Relaxed structures from a DFT study of interstitial H in Ge (Fd-3m)

They can include metastable forms and reference structures, such as a clean host or a free molecule. Learned potentials proposed many of the starting structures, and made any amorphous part.

A periodic cell (Ge216H, charge -1), relaxed in HSE06:
217
Lattice="-16.9712 0.0001 0 -0.0001 16.9732 0 0 0 -16.9735" pbc="T T T"
Ge -16.264 0.707 -16.266
Ge -10.603 0.703 -16.274
Ge -4.934 0.702 -16.282
Ge -13.438 3.539 -16.27
Ge -7.776 3.536 -16.268
Ge -2.122 3.536 -16.265
Ge -16.266 6.367 -16.264
Ge -10.606 6.365 -16.266
Ge -4.949 6.363 -16.267
Ge -13.435 9.195 -16.265
Ge -7.776 9.189 -16.269
Ge -2.121 9.193 -16.267
Ge -16.262 12.022 -16.267
Ge -10.602 12.007 -16.282
Ge -4.947 12.02 -16.269
Ge -13.435 14.849 -16.268
Ge -7.772 14.845 -16.276
Ge -2.117 14.849 -16.269
Ge -12.02 2.12 -14.865
Ge -6.337 2.122 -14.879
Ge -0.707 2.122 -14.852
Ge -14.85 4.951 -14.852
Ge -9.191 4.951 -14.852
Ge -3.535 4.951 -14.851
Ge -12.022 7.779 -14.852
Ge -6.362 7.777 -14.854
Ge -14.851 10.608 -14.852
Ge -9.19 10.602 -14.857
Ge -3.534 10.606 -14.852
Ge -12.022 13.41 -14.879
Ge -6.361 13.434 -14.855
Ge -0.705 13.435 -14.854
Ge -14.851 16.264 -14.852
Ge -9.186 16.26 -14.865
Ge -3.53 16.264 -14.857
Ge -0.708 7.78 -14.85
Ge -7.735 0.693 -13.481
Ge -10.593 14.808 -13.481
Ge -13.432 0.714 -13.446
Ge -2.121 0.707 -13.44
Ge -16.264 3.538 -13.438
Ge -10.614 3.533 -13.446
Ge -4.948 3.536 -13.439
Ge -13.437 6.365 -13.438
Ge -7.778 6.365 -13.438
Ge -2.122 6.364 -13.439
Ge -16.264 9.194 -13.439
Ge -10.607 9.194 -13.44
Ge -4.947 9.189 -13.44
Ge -13.435 12.021 -13.439
Ge -7.772 12.013 -13.444
Ge -2.117 12.019 -13.44
Ge -4.94 14.845 -13.444
Ge -16.264 14.851 -13.438
Ge -9.121 2.139 -12.095
Ge -12.039 16.194 -12.095
Ge -14.859 2.114 -12.02
Ge -3.533 2.123 -12.026
Ge -12.014 4.959 -12.02
Ge -6.364 4.951 -12.025
Ge -0.709 4.952 -12.023
Ge -14.852 7.781 -12.023
Ge -9.19 7.783 -12.026
Ge -3.535 7.778 -12.023
Ge -12.022 10.606 -12.026
Ge -6.359 10.602 -12.025
Ge -0.706 10.607 -12.023
Ge -14.851 13.437 -12.025
Ge -9.186 13.424 -12.029
Ge -3.53 13.431 -12.025
Ge -6.351 16.26 -12.029
Ge -0.711 16.263 -12.026
Ge -10.355 0.455 -10.86
Ge -16.277 0.709 -10.607
Ge -4.942 0.703 -10.612
Ge -7.77 3.533 -10.601
Ge -2.123 3.539 -10.61
Ge -13.507 3.608 -10.626
Ge -16.291 6.392 -10.609
Ge -10.608 6.378 -10.607
Ge -4.95 6.365 -10.609
Ge -13.438 9.196 -10.61
Ge -7.775 9.194 -10.609
Ge -2.126 9.198 -10.61
Ge -16.264 12.023 -10.609
Ge -10.603 12.015 -10.612
Ge -4.934 12.007 -10.614
Ge -13.432 14.843 -10.601
Ge -7.735 14.808 -10.623
Ge -2.121 14.848 -10.609
H -11.314 1.414 -9.901
Ge -6.351 2.12 -9.195
Ge -0.715 2.125 -9.19
Ge -14.894 4.994 -9.18
Ge -9.196 4.959 -9.201
Ge -3.536 4.953 -9.194
Ge -12.025 7.787 -9.19
Ge -6.364 7.779 -9.194
Ge -0.723 7.795 -9.189
Ge -14.853 10.608 -9.194
Ge -9.19 10.606 -9.193
Ge -3.531 10.604 -9.193
Ge -12.02 13.424 -9.195
Ge -6.337 13.41 -9.193
Ge -0.707 13.437 -9.194
Ge -9.121 16.194 -9.177
Ge -14.859 16.269 -9.201
Ge -3.534 16.263 -9.193
Ge -12.273 2.374 -8.942
Ge -7.77 0.714 -7.783
Ge -2.124 0.706 -7.776
Ge -16.277 3.542 -7.773
Ge -4.946 3.539 -7.777
Ge -13.442 6.378 -7.773
Ge -7.778 6.365 -7.778
Ge -2.127 6.37 -7.777
Ge -16.269 9.2 -7.777
Ge -10.606 9.196 -7.776
Ge -4.951 9.195 -7.78
Ge -13.438 12.018 -7.777
Ge -7.776 12.021 -7.78
Ge -2.122 12.024 -7.78
Ge -10.614 14.843 -7.783
Ge -4.948 14.849 -7.78
Ge -16.264 14.851 -7.778
Ge -13.507 0.69 -7.708
Ge -10.59 3.608 -7.708
Ge -9.196 2.114 -6.356
Ge -3.536 2.122 -6.362
Ge -6.364 4.951 -6.364
Ge -0.717 4.957 -6.358
Ge -14.857 7.789 -6.358
Ge -9.193 7.781 -6.363
Ge -3.54 7.782 -6.363
Ge -12.021 10.608 -6.362
Ge -6.364 10.608 -6.364
Ge -0.71 10.613 -6.363
Ge -14.85 13.437 -6.364
Ge -9.191 13.437 -6.364
Ge -3.536 13.437 -6.364
Ge -12.014 16.269 -6.356
Ge -6.364 16.264 -6.364
Ge -0.709 16.266 -6.363
Ge -14.894 2.136 -6.321
Ge -12.036 4.994 -6.321
Ge -4.95 0.707 -4.95
Ge -7.778 3.538 -4.95
Ge -7.777 9.194 -4.951
Ge -2.123 9.195 -4.95
Ge -10.607 12.023 -4.95
Ge -4.949 12.021 -4.953
Ge -13.437 14.851 -4.95
Ge -7.778 14.851 -4.951
Ge -2.122 14.85 -4.951
Ge -16.291 0.706 -4.923
Ge -10.608 0.709 -4.937
Ge -13.442 3.542 -4.937
Ge -2.127 3.538 -4.945
Ge -16.267 6.368 -4.947
Ge -10.606 6.392 -4.923
Ge -4.952 6.367 -4.948
Ge -13.438 9.199 -4.945
Ge -16.266 12.025 -4.948
Ge -12.025 2.125 -3.529
Ge -6.364 2.122 -3.536
Ge -0.723 2.127 -3.521
Ge -14.856 4.957 -3.526
Ge -9.193 4.952 -3.534
Ge -3.54 4.953 -3.533
Ge -12.026 7.795 -3.521
Ge -6.366 7.78 -3.535
Ge -0.71 7.782 -3.533
Ge -14.852 10.613 -3.533
Ge -9.193 10.607 -3.538
Ge -3.536 10.609 -3.536
Ge -12.022 13.437 -3.536
Ge -6.362 13.435 -3.539
Ge -0.708 13.439 -3.535
Ge -14.852 16.266 -3.534
Ge -9.19 16.263 -3.532
Ge -3.535 16.266 -3.538
Ge -13.438 0.706 -2.12
Ge -7.775 0.707 -2.122
Ge -2.126 0.706 -2.117
Ge -16.269 3.538 -2.116
Ge -10.606 3.539 -2.12
Ge -4.951 3.536 -2.121
Ge -13.438 6.37 -2.116
Ge -7.777 6.364 -2.121
Ge -2.123 6.365 -2.12
Ge -16.265 9.195 -2.12
Ge -10.606 9.198 -2.117
Ge -4.949 9.193 -2.122
Ge -13.436 12.024 -2.121
Ge -7.776 12.019 -2.126
Ge -2.121 12.022 -2.122
Ge -10.607 14.848 -2.122
Ge -4.947 14.849 -2.126
Ge -16.264 14.85 -2.121
Ge -14.853 2.122 -0.707
Ge -9.19 2.123 -0.709
Ge -3.531 2.123 -0.711
Ge -12.021 4.953 -0.707
Ge -6.364 4.952 -0.707
Ge -0.71 4.953 -0.703
Ge -14.852 7.782 -0.703
Ge -9.193 7.778 -0.708
Ge -3.536 7.78 -0.707
Ge -12.023 10.604 -0.711
Ge -6.364 10.607 -0.709
Ge -0.708 10.609 -0.707
Ge -14.851 13.437 -0.707
Ge -9.19 13.432 -0.713
Ge -3.534 13.436 -0.709
Ge -12.023 16.263 -0.709
Ge -6.359 16.264 -0.713
Ge -0.706 16.266 -0.708

A periodic cell (Ge216H, net moment 1 μB), relaxed in HSE06:
217
Lattice="-16.9712 0.0001 0 -0.0001 16.9732 0 0 0 -16.9735" pbc="T T T"
Ge -16.251 0.687 -16.302
Ge -10.599 0.703 -16.273
Ge -4.956 0.698 -16.267
Ge -7.779 3.534 -16.266
Ge -2.141 3.549 -16.302
Ge -10.615 6.357 -16.259
Ge -4.95 6.365 -16.266
Ge -13.444 9.186 -16.259
Ge -7.784 9.189 -16.264
Ge -2.126 9.202 -16.272
Ge -16.266 12.022 -16.266
Ge -10.612 12.017 -16.264
Ge -4.955 12.019 -16.265
Ge -7.782 14.847 -16.265
Ge -2.13 14.846 -16.267
Ge -13.436 14.852 -16.266
Ge -13.463 3.527 -16.238
Ge -16.273 6.337 -16.239
Ge -12.009 2.118 -14.861
Ge -6.364 2.12 -14.853
Ge -0.749 2.08 -14.95
Ge -3.538 4.95 -14.851
Ge -6.366 7.778 -14.851
Ge -0.711 7.792 -14.861
Ge -12.022 13.436 -14.851
Ge -6.378 13.423 -14.852
Ge -0.709 13.437 -14.853
Ge -3.559 16.243 -14.851
Ge -14.851 16.264 -14.851
Ge -14.911 4.889 -14.79
Ge -9.192 4.947 -14.849
Ge -12.039 7.762 -14.847
Ge -14.853 10.609 -14.848
Ge -9.205 10.596 -14.849
Ge -3.539 10.608 -14.849
Ge -9.193 16.263 -14.849
Ge -13.4 0.687 -13.451
Ge -2.132 0.697 -13.474
Ge -2.141 6.401 -13.451
Ge -7.777 0.706 -13.437
Ge -10.606 3.533 -13.435
Ge -4.952 3.534 -13.436
Ge -13.464 6.337 -13.429
Ge -7.779 6.364 -13.436
Ge -16.267 9.194 -13.435
Ge -10.62 9.181 -13.432
Ge -4.959 9.199 -13.435
Ge -13.436 12.022 -13.436
Ge -7.79 12.012 -13.436
Ge -2.123 12.024 -13.437
Ge -10.601 14.842 -13.435
Ge -4.967 14.834 -13.437
Ge -16.266 14.85 -13.436
Ge -16.527 3.273 -13.174
H -0.504 2.324 -12.226
Ge -14.752 2.08 -11.981
Ge -9.191 2.12 -12.021
Ge -3.512 2.134 -12.036
Ge -12.009 4.96 -12.02
Ge -6.364 4.952 -12.021
Ge -0.749 5.048 -11.981
Ge -14.84 7.792 -12.02
Ge -9.189 7.782 -12.021
Ge -3.551 7.791 -12.015
Ge -12.018 10.613 -12.021
Ge -6.367 10.614 -12.019
Ge -0.709 10.61 -12.021
Ge -14.849 13.437 -12.021
Ge -9.187 13.435 -12.019
Ge -3.532 13.442 -12.022
Ge -12.01 16.25 -12.016
Ge -6.359 16.269 -12.023
Ge -0.695 16.29 -12.036
Ge -16.228 0.697 -10.598
Ge -10.603 0.704 -10.606
Ge -4.935 0.717 -10.619
Ge -13.4 3.549 -10.589
Ge -7.778 3.536 -10.607
Ge -2.132 3.572 -10.598
Ge -16.251 6.401 -10.589
Ge -10.599 6.371 -10.604
Ge -4.956 6.365 -10.6
Ge -13.429 9.202 -10.604
Ge -7.778 9.198 -10.605
Ge -2.125 9.197 -10.606
Ge -16.265 12.024 -10.607
Ge -10.603 12.023 -10.605
Ge -4.947 12.027 -10.607
Ge -13.435 14.846 -10.6
Ge -7.774 14.855 -10.607
Ge -2.112 14.866 -10.619
Ge -12.01 2.114 -9.179
Ge -6.359 2.121 -9.197
Ge -0.694 2.134 -9.218
Ge -14.851 4.95 -9.192
Ge -9.193 4.948 -9.191
Ge -3.559 4.949 -9.171
Ge -12.02 7.781 -9.192
Ge -6.37 7.781 -9.19
Ge -0.715 7.791 -9.179
Ge -14.853 10.609 -9.191
Ge -9.193 10.608 -9.19
Ge -3.539 10.609 -9.191
Ge -12.02 13.431 -9.19
Ge -6.362 13.439 -9.193
Ge -0.708 13.442 -9.197
Ge -14.851 16.243 -9.171
Ge -9.192 16.262 -9.191
Ge -3.53 16.272 -9.2
Ge -13.435 0.698 -7.774
Ge -7.774 0.706 -7.783
Ge -2.111 0.717 -7.794
Ge -16.266 3.535 -7.778
Ge -10.601 3.534 -7.77
Ge -4.967 3.536 -7.763
Ge -13.436 6.365 -7.78
Ge -7.782 6.364 -7.775
Ge -2.13 6.365 -7.774
Ge -16.267 9.2 -7.77
Ge -10.608 9.193 -7.775
Ge -4.953 9.193 -7.777
Ge -13.437 12.019 -7.775
Ge -7.778 12.023 -7.778
Ge -2.123 12.027 -7.783
Ge -16.264 14.835 -7.763
Ge -10.608 14.848 -7.777
Ge -4.946 14.855 -7.783
Ge -14.849 2.12 -6.366
Ge -9.187 2.118 -6.363
Ge -3.532 2.121 -6.37
Ge -12.022 4.95 -6.364
Ge -6.378 4.95 -6.352
Ge -0.709 4.952 -6.365
Ge -14.851 7.778 -6.364
Ge -9.196 7.778 -6.36
Ge -3.539 7.781 -6.36
Ge -12.023 10.605 -6.36
Ge -6.366 10.608 -6.363
Ge -0.711 10.614 -6.363
Ge -14.85 13.424 -6.352
Ge -9.193 13.435 -6.363
Ge -3.537 13.439 -6.367
Ge -12.02 16.262 -6.36
Ge -6.363 16.265 -6.367
Ge -0.708 16.269 -6.37
Ge -16.264 0.706 -4.952
Ge -10.603 0.703 -4.951
Ge -4.947 0.706 -4.955
Ge -13.436 3.535 -4.951
Ge -2.123 3.536 -4.952
Ge -16.266 6.364 -4.951
Ge -2.125 9.198 -4.951
Ge -4.951 12.023 -4.951
Ge -7.778 14.85 -4.951
Ge -2.123 14.854 -4.955
Ge -7.789 3.534 -4.94
Ge -10.612 6.362 -4.945
Ge -4.955 6.364 -4.947
Ge -13.438 9.189 -4.945
Ge -7.781 9.192 -4.948
Ge -16.266 12.012 -4.94
Ge -10.609 12.02 -4.948
Ge -13.437 14.847 -4.947
Ge -12.018 2.119 -3.541
Ge -6.366 2.118 -3.542
Ge -0.709 2.119 -3.538
Ge -14.853 4.947 -3.537
Ge -9.205 4.948 -3.524
Ge -3.539 4.948 -3.537
Ge -12.026 7.775 -3.529
Ge -6.369 7.778 -3.533
Ge -0.71 7.782 -3.541
Ge -14.852 10.596 -3.524
Ge -9.196 10.605 -3.533
Ge -3.54 10.608 -3.536
Ge -12.023 13.432 -3.533
Ge -6.366 13.435 -3.536
Ge -0.711 13.435 -3.542
Ge -14.853 16.263 -3.537
Ge -9.193 16.262 -3.536
Ge -3.539 16.262 -3.537
Ge -13.429 0.703 -2.13
Ge -7.778 0.703 -2.126
Ge -2.124 0.704 -2.125
Ge -16.267 3.533 -2.123
Ge -10.619 3.531 -2.109
Ge -4.959 3.534 -2.128
Ge -13.443 6.357 -2.114
Ge -7.784 6.362 -2.117
Ge -2.126 6.371 -2.13
Ge -16.27 9.181 -2.109
Ge -10.612 9.189 -2.117
Ge -4.955 9.193 -2.121
Ge -13.438 12.017 -2.117
Ge -7.781 12.02 -2.12
Ge -2.125 12.023 -2.126
Ge -16.267 14.842 -2.128
Ge -10.608 14.846 -2.121
Ge -4.953 14.848 -2.121
Ge -14.84 2.118 -0.72
Ge -9.188 2.119 -0.71
Ge -3.551 2.114 -0.719
Ge -12.039 4.945 -0.69
Ge -6.366 4.95 -0.706
Ge -0.711 4.96 -0.72
Ge -14.855 7.762 -0.69
Ge -9.2 7.775 -0.703
Ge -3.538 7.78 -0.708
Ge -12.026 10.601 -0.703
Ge -6.369 10.605 -0.706
Ge -0.71 10.612 -0.71
Ge -14.851 13.436 -0.706
Ge -9.196 13.432 -0.706
Ge -3.539 13.431 -0.709
Ge -12.02 16.264 -0.709
Ge -6.37 16.262 -0.709
Ge -0.715 16.25 -0.719
